Relaxed surfaces of GaSeCl (P3m1)

Miller indices refer to the conventional cell with roughly a = 3.8 Å, c = 6.2 Å. A slab's termination, or an adsorbate's site, needn't be the most stable one. Unless it was free, the lattice is the bulk crystal's, which may come from another functional.

A (0001) slab (3 Cl, 3 Ga and 3 Se atoms), relaxed in r2SCAN+rVV10 with the first 3 atoms held:
9
Lattice="3.7813 0 0 -1.8906 3.2747 0 0 0 29.6337" pbc="T T F"
Se 0 2.183 13.207
Ga 0 0 14.295
Cl 0 0 16.427
Se 0 2.183 6.845
Ga 0 0 7.948
Cl 0 0 10.06
Se 0 2.183 19.559
Ga 0 0 20.668
Cl 0 0 22.776

A (11-20) slab (9 Cl, 9 Ga and 9 Se atoms), relaxed in r2SCAN+rVV10:
27
Lattice="6.5494 0 0 0 6.2371 0 0 0 29.0652" pbc="T T F"
Cl 5.78 2.808 6.204
Se 2.299 0.419 6.769
Ga 0.242 1.281 7.261
Se 5.486 0.029 8.825
Ga 3.283 1.144 8.797
Cl 3.326 3.282 9.007
Cl 0.05 3.167 10.634
Se 2.249 6.232 10.728
Ga 0.057 1.029 10.771
Ga 3.307 1.071 12.632
Se 5.495 6.21 12.647
Cl 3.328 3.202 12.672
Ga 0.052 1.056 14.533
Cl 0.051 3.188 14.533
Se 2.232 6.211 14.533
Ga 3.307 1.071 16.433
Cl 3.328 3.202 16.393
Se 5.495 6.21 16.419
Ga 0.057 1.029 18.294
Se 2.249 6.232 18.337
Cl 0.05 3.167 18.431
Cl 3.326 3.282 20.059
Se 5.486 0.029 20.24
Ga 3.283 1.144 20.268
Ga 0.242 1.281 21.804
Se 2.299 0.419 22.296
Cl 5.78 2.808 22.861

A (11-22) slab (10 Cl, 10 Ga and 10 Se atoms), relaxed in r2SCAN+rVV10 with the first 14 atoms held:
30
Lattice="6.5494 0 0 0 7.2938 0 0 0 30.1597" pbc="T T F"
Se 5.458 4.358 11.82
Cl 0 0.798 11.873
Ga 3.275 5.289 12.384
Se 2.183 3.378 13.437
Cl 3.275 7.111 13.489
Ga 0 4.309 14.001
Se 5.458 2.398 15.054
Cl 0 6.131 15.106
Ga 3.275 3.329 15.618
Se 2.183 1.418 16.67
Cl 3.275 5.151 16.723
Ga 0 2.348 17.235
Se 5.458 0.438 18.287
Cl 0 4.171 18.339
Se 2.252 0.638 7.085
Cl 5.741 2.927 7.873
Ga 0.189 1.06 7.967
Se 5.433 6.478 8.628
Ga 3.216 0.109 9.189
Se 2.203 5.396 10.173
Cl 3.265 1.813 10.49
Ga 0.017 6.237 10.815
Ga 3.296 1.354 18.858
Se 2.099 6.742 19.743
Cl 3.33 3.163 19.997
Ga 6.47 0.356 20.557
Cl 0.149 2.267 21.481
Ga 3.372 6.045 21.618
Se 5.616 5.921 21.9
Cl 2.172 5.174 23.13

A (11-21) slab (9 Cl, 9 Ga and 9 Se atoms), relaxed in r2SCAN+rVV10 with the first 11 atoms held:
27
Lattice="6.5494 0 0 3.2747 6.5173 0 0 0 29.3487" pbc="T T F"
Cl 6.549 1.99 11.523
Se 8.733 4.877 12.398
Ga 6.549 5.919 12.714
Cl 3.275 1.441 13.332
Se 5.458 4.329 14.207
Ga 3.275 5.371 14.523
Cl 6.549 0.893 15.141
Se 2.183 3.781 16.017
Ga 6.549 4.822 16.332
Cl 3.275 0.344 16.951
Se 5.458 3.232 17.826
Se 2.255 0.624 6.932
Cl 5.869 3.192 7.312
Ga 6.776 1.326 7.724
Se 8.729 6.145 8.763
Ga 3.24 0.658 9.09
Cl 3.255 2.641 9.92
Se 5.494 5.48 10.552
Ga 3.298 6.444 10.946
Ga 3.284 4.249 18.149
Cl 3.304 6.26 18.845
Se 2.079 2.608 19.467
Ga 6.46 3.69 20.035
Cl 6.725 5.787 20.5
Ga 3.351 2.368 21.451
Se 5.591 2.416 21.807
Cl 2.16 1.892 23.139
